Relaxed crystal structures

CsNaZrS3 (Cmcm), relaxed in r2SCAN+rVV10:
{"group": "Cmcm", "cell": {"a": 7.29, "b": 13.326, "c": 7.027}, "sites": [["Cs", "4c", 0, 0.2367, 0.25], ["Na", "4c", 0, 0.9306, 0.25], ["Zr", "4c", 0, 0.553, 0.25], ["S", "4c", 0, 0.7282, 0.25], ["S", "8e", 0.2673, 0, 0]]}

CsBa2LaS4 (Cmmm), relaxed in r2SCAN+rVV10:
{"group": "Cmmm", "cell": {"a": 12.751, "b": 9.226, "c": 4.403}, "sites": [["Cs", "2a", 0, 0, 0], ["La", "2b", 0.5, 0, 0], ["Ba", "4f", 0.25, 0.25, 0.5], ["S", "4g", 0.2707, 0, 0], ["S", "4j", 0, 0.2909, 0.5]]}

CsTl4AlS4 (I-4), relaxed in r2SCAN+rVV10:
{"group": "I-4", "cell": {"a": 7.307, "c": 11.114}, "sites": [["Cs", "2d", 0, 0.5, 0.75], ["Al", "2a", 0, 0, 0], ["Tl", "8g", 0.09, 0.2353, 0.389], ["S", "8g", 0.0939, 0.2329, 0.1184]]}

CsAgSc2S4 (R-3m), relaxed in r2SCAN+rVV10:
{"group": "R-3m", "cell": {"a": 3.81, "c": 42.406}, "sites": [["Cs", "3a", 0, 0, 0], ["Ag", "3b", 0, 0, 0.5], ["Sc", "6c", 0, 0, 0.2393], ["S", "6c", 0, 0, 0.127], ["S", "6c", 0, 0, 0.3943]]}

CsNaSc2S4 (R-3m), relaxed in r2SCAN+rVV10:
{"group": "R-3m", "cell": {"a": 3.781, "c": 44.048}, "sites": [["Cs", "3a", 0, 0, 0], ["Na", "3b", 0, 0, 0.5], ["Sc", "6c", 0, 0, 0.4241], ["S", "6c", 0, 0, 0.1234], ["S", "6c", 0, 0, 0.2745]]}

CsLiSc2S4 (R-3m), relaxed in r2SCAN+rVV10:
{"group": "R-3m", "cell": {"a": 3.767, "c": 41.912}, "sites": [["Cs", "3a", 0, 0, 0], ["Li", "3b", 0, 0, 0.5], ["Sc", "6c", 0, 0, 0.2377], ["S", "6c", 0, 0, 0.1296], ["S", "6c", 0, 0, 0.3952]]}

CsAuSc2S4 (P-3m1), relaxed in r2SCAN:
{"group": "P-3m1", "cell": {"a": 3.842, "c": 15.263}, "sites": [["Cs", "1a", 0, 0, 0], ["Au", "1b", 0, 0, 0.5], ["Sc", "2d", "2/3", "1/3", 0.2624], ["S", "2d", "1/3", "2/3", 0.1708], ["S", "2c", 0, 0, 0.3501]]}

CsLuSe2 (R-3m), relaxed in r2SCAN:
{"group": "R-3m", "cell": {"a": 4.16, "c": 25.018}, "sites": [["Cs", "3a", 0, 0, 0], ["Lu", "3b", 0, 0, 0.5], ["Se", "6c", 0, 0, 0.2274]]}

CsLiLu2Se4 (R-3m), relaxed in r2SCAN+rVV10:
{"group": "R-3m", "cell": {"a": 4.043, "c": 44.163}, "sites": [["Cs", "3a", 0, 0, 0], ["Li", "3b", 0, 0, 0.5], ["Lu", "6c", 0, 0, 0.2383], ["Se", "6c", 0, 0, 0.1305], ["Se", "6c", 0, 0, 0.3931]]}
